Relaxed structures: amorphous Fe68P22Cr10

A learned potential made each cell by melting and quenching, and DFT then relaxed it at 0 K.

A cell of the glass, with its volume free (10 Cr, 68 Fe and 22 P atoms), relaxed in r2SCAN:
100
Lattice="10.6503 0 0 0 10.6503 0 0 0 10.6503" pbc="T T T"
Fe 8.714 8.53 0.028
Cr 6.118 8.712 0.002
Fe 0.945 3.809 0.098
Fe 5.311 0.807 0.204
Fe 3.261 2.688 0.181
Cr 7.375 6.093 0.176
Fe 5.267 4.438 0.277
Fe 1.841 7.001 0.324
P 2.439 0.213 0.382
Cr 7.838 0.099 0.648
Fe 4.556 6.796 0.794
Fe 3.683 9.065 0.821
Fe 10.384 10.423 0.785
Fe 7.039 2.794 0.851
Fe 8.987 4.284 0.98
P 2.796 5.087 1.123
Fe 1.061 1.517 1.578
Fe 0.4 5.597 1.938
Fe 10.495 8.107 1.917
Fe 3.712 1.011 2.043
P 4.871 2.933 2.037
Fe 5.584 9.891 2.1
Cr 9.021 1.642 2.163
Fe 7.433 8.248 2.159
P 10.645 3.373 2.27
P 6.374 6.22 2.373
Fe 2.063 9.324 2.647
Cr 2.359 3.372 2.724
Fe 8.742 6.267 2.724
Fe 2.449 6.953 2.714
Cr 4.435 5.095 2.828
Cr 6.407 1.372 2.868
P 8.232 10.195 2.893
Fe 4.684 7.907 3.025
Fe 10.549 10.41 3.192
P 2.014 0.898 3.51
Fe 8.751 3.886 3.455
P 0.381 7.012 3.931
Fe 3.945 10.359 4.078
Fe 0.271 2.183 4.178
Fe 9.211 8.474 4.188
Fe 0.287 4.723 4.307
Fe 6.546 9.666 4.362
Fe 4.817 3.159 4.518
Fe 6.704 4.935 4.482
Fe 6.785 7.296 4.455
P 7.076 2.726 4.677
P 2.835 4.378 4.712
Cr 8.559 0.967 4.763
Fe 2.495 8.289 4.932
Fe 4.227 6.225 4.976
P 4.76 8.479 5.212
Fe 1.107 10.435 5.242
Fe 8.836 5.979 5.304
Fe 2.846 1.921 5.378
Fe 5.574 0.913 5.508
Fe 1.811 6.131 5.762
Fe 9.053 3.573 5.943
Fe 10.638 7.729 6.095
P 10.361 1.582 6.226
Fe 1.189 3.529 6.291
P 7.487 10.322 6.37
Fe 6.122 6.124 6.54
Fe 8.118 7.974 6.509
Fe 9.788 9.966 6.653
Fe 3.623 10.183 6.675
Fe 3.922 4.438 6.799
Cr 6.481 3.249 6.853
Fe 5.918 8.801 7.012
P 1.52 9.059 7.036
P 4.285 1.999 7.086
Fe 3.687 7.433 7.149
Fe 10.315 5.517 7.263
Fe 1.475 0.744 7.446
Fe 8.436 1.491 7.56
P 1.881 5.1 7.81
Fe 5.902 0.617 7.903
Fe 7.992 5.61 7.969
Fe 10.461 2.787 8.17
Fe 2.517 3.007 8.368
Fe 9.714 8.019 8.367
P 5.733 4.742 8.514
Fe 1.387 7.18 8.457
Fe 7.747 9.841 8.611
P 7.418 7.669 8.832
Fe 5.409 6.807 8.938
Fe 4.731 9.406 8.905
Cr 3.525 0.826 9.006
Fe 9.992 10.612 9.042
Fe 2.081 9.427 9.235
Fe 5.214 2.675 9.267
Fe 7.559 3.62 9.305
P 9.597 4.476 9.389
P 7.252 1.402 9.516
Fe 3.433 5.133 9.504
P 3.483 7.633 9.565
Fe 1.148 1.526 9.75
Fe 9.465 2.161 10.332
P 0.297 8.525 10.282
Fe 10.065 6.41 10.428

A cell of the glass, with its volume free (10 Cr, 68 Fe and 22 P atoms), relaxed in r2SCAN:
100
Lattice="10.6188 0 0 0 10.6188 0 0 0 10.6188" pbc="T T T"
P 1.458 10.118 0.038
P 5.082 6.52 0.09
Fe 2.596 7.641 0.154
Fe 2.622 1.466 0.251
Fe 5.523 8.824 0.393
P 8.535 1.818 0.541
P 4.817 0.711 0.599
Fe 6.238 2.458 0.672
Fe 9.563 10.284 0.856
Fe 2.811 5.253 1.154
Fe 5.226 4.606 1.396
P 8.774 5.534 1.358
Fe 6.96 6.962 1.448
Fe 1.394 3.311 1.54
Fe 0.418 6.13 1.534
Fe 0.887 8.782 1.795
Fe 9.277 7.776 1.881
Fe 3.324 9.577 1.853
Fe 3.816 2.38 2.077
Fe 8.111 3.552 2.093
Fe 7.559 9.448 2.121
Fe 1.364 0.629 2.191
Fe 4.406 6.966 2.219
Fe 10.023 1.843 2.255
P 2.219 7.136 2.519
Fe 7.753 1.141 2.626
Fe 5.446 0.337 2.75
P 5.707 8.621 2.806
Cr 5.962 3.103 3.198
Fe 9.793 9.932 3.225
Fe 6.74 5.375 3.306
P 10.447 3.591 3.42
Fe 3.859 4.692 3.448
P 3.205 0.617 3.6
Fe 1.41 5.224 3.682
Cr 9.298 5.591 3.672
Fe 1.952 2.637 3.894
Fe 0.258 7.555 3.872
Fe 1.581 9.618 4.083
Fe 7.999 7.868 4.165
Fe 4.092 9.222 4.241
Fe 5.409 6.923 4.47
Fe 8.405 3.074 4.601
Fe 2.866 7.046 4.629
Fe 7.721 10.313 4.626
Fe 10.486 1.253 4.688
P 6.592 1.66 4.787
Fe 4.254 2.262 4.786
Fe 5.457 4.465 5.538
Fe 9.815 9.358 5.508
P 6.145 8.835 5.595
Cr 0.079 3.916 5.692
Fe 2.857 4.376 5.665
Fe 7.779 5.296 5.666
Fe 9.774 6.821 5.849
Fe 2.759 0.299 5.882
P 1.205 5.92 6.192
Cr 1.38 8.352 6.197
Fe 5.717 0.338 6.338
P 1.729 2.326 6.294
Fe 8.637 1.161 6.434
P 4.034 6.311 6.363
Fe 3.894 8.615 6.567
Fe 0.478 0.193 6.916
Fe 6.531 2.729 6.916
P 8.731 3.488 6.92
Cr 6.147 6.95 6.918
Fe 7.894 9.133 7.032
Cr 4.002 2.534 7.311
P 8.337 6.797 7.57
P 3.96 0.004 7.73
Fe 1.818 4.195 7.849
Fe 10.044 5.186 7.898
Fe 10.042 8.337 7.871
Fe 10.47 2.407 7.959
Fe 4.661 4.946 7.979
P 7.22 0.415 8.148
Fe 7.272 4.829 8.089
Fe 1.282 6.906 8.376
Fe 1.772 9.299 8.434
Fe 5.714 9.292 8.409
Cr 2.251 1.372 8.466
Fe 4.153 7.479 8.723
Fe 9.416 10.547 8.749
Fe 5.385 1.243 9.028
Fe 8.131 2.385 9
P 5.784 3.406 9.143
P 2.981 5.673 9.331
Cr 6.732 7.201 9.28
P 1.268 3.064 9.767
Cr 9.096 6.503 9.835
Cr 3.667 9.902 9.875
Fe 3.557 3.551 10.079
Fe 0.94 5.212 10.071
Fe 0.058 8.34 10.2
Fe 0.071 1.376 10.367
Fe 7.124 0.103 10.539
Fe 9.678 3.786 10.546
Fe 7.023 4.87 10.508
P 8.152 8.63 10.603

A cell of the glass, with its volume free (10 Cr, 68 Fe and 22 P atoms), relaxed in r2SCAN:
100
Lattice="10.6493 0 0 0 10.6493 0 0 0 10.6493" pbc="T T T"
P 7.014 0.883 0.078
P 3.512 2.509 0.196
Cr 4.351 4.786 0.325
Cr 1.68 3.992 0.462
Fe 8.539 5.195 0.494
Fe 4.322 8.554 0.468
Fe 1.575 9.068 0.465
Fe 2.058 6.516 0.713
Fe 10.422 7.141 0.703
P 10.574 0.216 1.026
P 8.349 8.096 1.04
Fe 5.489 2.285 1.05
P 6.606 4.178 1.222
Cr 6.42 6.612 1.277
Fe 3.746 0.13 1.404
Cr 8.368 2.435 1.62
Fe 8.431 10.402 1.571
P 3.996 6.564 1.932
Fe 6.043 10.543 1.931
Fe 0.511 2.381 2.023
Fe 10.192 4.504 2.145
Fe 1.629 0.039 2.4
Fe 10.324 8.943 2.388
Fe 2.916 2.397 2.506
Cr 8.84 6.666 2.692
Fe 2.465 8.234 2.721
Fe 2.34 5.052 2.808
P 0.518 6.659 2.791
Fe 4.977 8.544 2.959
P 4.963 1.59 3.121
Fe 4.892 4.097 3.08
Fe 7.586 4.71 3.258
Fe 7.538 8.762 3.282
Fe 10.068 0.729 3.386
P 7.866 0.987 3.514
P 6.299 6.647 3.633
Fe 3.573 10.377 3.9
Fe 9.116 2.924 4.083
Fe 0.942 3.343 4.178
Fe 4.05 6.525 4.293
P 1.773 1.246 4.354
Fe 10.055 5.246 4.517
Fe 0.981 9.631 4.497
Cr 6.081 0.096 4.611
Fe 6.436 2.859 4.622
Fe 9.976 7.84 4.643
Fe 1.533 6.761 4.817
Fe 3.385 4.284 4.968
Fe 8.875 9.93 4.987
Fe 7.989 6.561 5.069
Fe 3.918 1.817 5.187
Fe 6.114 8.209 5.356
Fe 3.07 8.478 5.379
Fe 5.809 5.172 5.473
P 8.062 4.404 5.685
Fe 10.552 1.234 5.764
Fe 8.075 1.592 6.042
P 1.198 4.774 6.007
Fe 2.011 10.642 6.439
Fe 1.96 2.63 6.49
Fe 10.008 3.534 6.47
Fe 4.542 9.988 6.513
Fe 0.792 8.466 6.638
P 4.603 7.204 6.709
Fe 8.379 8.216 6.669
P 7.099 10.119 6.666
Fe 5.667 1.432 6.868
P 4.315 3.265 6.937
Fe 10.065 6.325 6.854
Cr 2.458 6.43 7.097
Fe 6.743 3.605 7.448
Fe 6.846 6.333 7.424
Fe 9.507 10.537 7.514
Fe 3.413 1.111 8.031
P 9.014 2.403 8.13
Fe 6.043 8.654 8.081
Fe 3.152 8.755 8.093
Fe 0.629 1.751 8.233
Fe 4.719 5.173 8.18
Fe 0.802 4.502 8.261
P 9.859 8.332 8.287
Fe 7.301 0.891 8.47
Cr 8.799 4.856 8.479
Fe 0.982 9.969 8.714
Fe 2.862 3.326 8.807
Fe 1.091 7.348 9.146
Fe 5.225 2.665 9.163
P 2.706 5.581 9.286
Fe 5.244 10.616 9.267
Fe 8.07 7.29 9.399
Fe 6.567 5.112 9.672
P 5.682 7.164 9.697
Fe 9.429 0.952 9.889
P 3.086 10.211 9.853
Cr 7.617 2.963 9.981
P 10.552 5.39 10.096
Fe 10.127 3.185 10.329
Fe 9.741 9.2 10.3
Cr 1.593 1.264 10.431
Fe 6.7 9.175 10.638

A cell of the glass, with its volume free (10 Cr, 68 Fe and 22 P atoms), relaxed in r2SCAN:
100
Lattice="10.6431 0 0 0 10.6431 0 0 0 10.6431" pbc="T T T"
P 2.678 9.963 0.004
Fe 6.656 1.601 0.072
P 8.846 2.341 0.187
Fe 4.846 8.304 0.253
Cr 0.311 10.458 0.252
P 3.004 6.097 0.612
Cr 1.662 7.942 0.791
Fe 8.311 8.841 0.849
P 5.389 3.344 0.893
Fe 3.115 3.407 0.934
P 10.085 7.121 1.049
Fe 1.052 5.111 1.102
Fe 0.327 2.438 1.204
Fe 9.196 4.965 1.36
Fe 6.403 10.309 1.459
Fe 2.346 1.009 1.678
Fe 6.56 5.774 1.697
Fe 8.764 0.587 1.771
Fe 4.017 9.74 2.035
Cr 7.554 3.113 2.056
Fe 3.938 7.24 2.24
Fe 4.844 1.49 2.353
P 0.269 0.422 2.5
Fe 6.125 8.131 2.46
Fe 10.323 8.905 2.567
Fe 8.455 6.945 2.745
Fe 2.902 5.114 2.821
P 0.852 3.906 2.914
P 2.256 8.577 2.966
Fe 5.242 3.865 3.157
P 7.015 1.2 3.283
Fe 0.425 6.404 3.307
Fe 2.955 2.719 3.449
Fe 8.009 9.584 3.435
P 7.515 4.983 3.629
Fe 3.019 0.202 3.919
Fe 5.125 6.179 3.851
Fe 0.692 1.891 4.031
Cr 5.603 10.149 4.129
Cr 9.846 4.248 4.549
Fe 4.113 8.457 4.532
P 9.501 8.029 4.614
Fe 7.361 3.044 4.688
Fe 2.586 6.655 4.707
Fe 6.749 7.653 4.739
Fe 9.922 10.505 4.676
Fe 1.095 8.731 4.753
Fe 5.001 2.034 4.912
P 3.838 4.593 4.889
P 9.185 1.962 5.122
Cr 1.544 4.231 5.214
P 1.421 0.151 5.629
Fe 6.187 4.896 5.631
Fe 8.469 5.964 5.573
Fe 7.132 0.766 5.673
Fe 2.757 2.023 5.807
Fe 0.326 6.584 5.803
Fe 8.061 9.265 6.002
Fe 3.98 10.63 6.211
Fe 4.695 6.721 6.419
Fe 0.251 2.236 6.462
Fe 2.639 8.48 6.71
Fe 5.627 9.039 6.665
Fe 8.633 3.659 6.834
P 6.37 2.809 6.878
Fe 4.27 3.808 6.88
Fe 10.413 8.865 6.878
P 7.065 7.234 6.977
Fe 2.535 5.685 7.088
Fe 9.019 0.634 7.179
Fe 0.146 4.718 7.395
Fe 1.618 0.49 7.841
Cr 1.983 3.173 7.813
Fe 9.075 6.557 7.879
P 0.896 7.068 7.948
Fe 6.304 0.549 7.958
P 3.784 1.46 8.042
Fe 6.857 5.046 8.089
P 4.554 5.459 8.351
Fe 7.928 8.929 8.391
Cr 4.064 9.639 8.646
Fe 7.73 2.377 8.673
P 10.271 10.269 8.693
Fe 10.336 2.018 8.928
Fe 5.858 7.433 8.875
Fe 3.169 7.209 9.008
Fe 1.53 8.963 8.953
Cr 5.042 3.106 9.144
Cr 9.156 4.372 9.248
Fe 2.805 4.684 9.533
Fe 9.93 8.198 9.594
Fe 0.156 5.994 9.777
Fe 8.391 0.14 9.901
Fe 2.239 1.778 9.935
P 6.289 9.724 9.856
P 0.837 3.732 9.978
Fe 7.194 4.191 10.422
Fe 7.861 6.593 10.378
Fe 5.135 5.572 10.504
Fe 4.441 0.826 10.596
